Relaxed crystal structures

Cs2AgHg2Br8 (C2/m), relaxed in r2SCAN+rVV10:
{"group": "C2/m", "cell": {"a": 12.399, "b": 7.264, "c": 10.256, "beta": 109}, "sites": [["Cs", "4i", 0.4013, 0, 0.1789], ["Ag", "2a", 0, 0, 0], ["Hg", "4i", 0.1347, 0, 0.3879], ["Br", "4i", 0.0765, 0, 0.6992], ["Br", "4i", 0.3428, 0, 0.5075], ["Br", "8j", 0.1406, 0.2482, 0.1402]]}

Ag2MoBr6 (R-3), relaxed in r2SCAN+rVV10:
{"group": "R-3", "cell": {"a": 6.867, "c": 17.824}, "sites": [["Ag", "6c", 0, 0, 0.3254], ["Mo", "3a", 0, 0, 0], ["Br", "18f", 0.0132, 0.3102, 0.084]]}

Ag2ZrBr6 (R-3), relaxed in r2SCAN+rVV10:
{"group": "R-3", "cell": {"a": 6.908, "c": 18.554}, "sites": [["Ag", "6c", 0, 0, 0.3193], ["Zr", "3a", 0, 0, 0], ["Br", "18f", 0.0181, 0.3175, 0.0844]]}

Na2AgGdBr6 (P21/c), relaxed in r2SCAN+rVV10:
{"group": "P2_1/n", "cell": {"a": 7.009, "b": 7.612, "c": 10.603, "beta": 92.09}, "sites": [["Gd", "2a", 0, 0, 0], ["Ag", "2d", 0, 0, 0.5], ["Na", "4e", 0.5436, 0.8966, 0.2396], ["Br", "4e", 0.1546, 0.0545, 0.2471], ["Br", "4e", 0.6739, 0.1823, 0.0721], ["Br", "4e", 0.1686, 0.3171, 0.9232]]}

AgMnBr4 (P21/c), relaxed in r2SCAN+rVV10:
{"group": "P2_1/c", "cell": {"a": 6.938, "b": 3.892, "c": 13.529, "beta": 118.83}, "sites": [["Ag", "2a", 0, 0, 0], ["Mn", "2d", 0.5, 0, 0.5], ["Br", "4e", 0.233, 0.4223, 0.37], ["Br", "4e", 0.321, 0.501, 0.1176]]}

AgMnBr4 (P21/c), relaxed in r2SCAN+rVV10:
{"group": "P2_1/c", "cell": {"a": 7.581, "b": 6.194, "c": 7.521, "beta": 116.63}, "sites": [["Mn", "2a", 0, 0, 0], ["Ag", "2d", 0.5, 0, 0.5], ["Br", "4e", 0.8507, 0.2396, 0.2186], ["Br", "4e", 0.3181, 0.3051, 0.6366]]}

Ag2MoBr6 (R-3), relaxed in r2SCAN+rVV10:
{"group": "R-3", "cell": {"a": 6.741, "c": 18.199}, "sites": [["Ag", "6c", 0, 0, 0.1984], ["Mo", "3a", 0, 0, 0], ["Br", "18f", 0.0405, 0.3282, 0.0806]]}
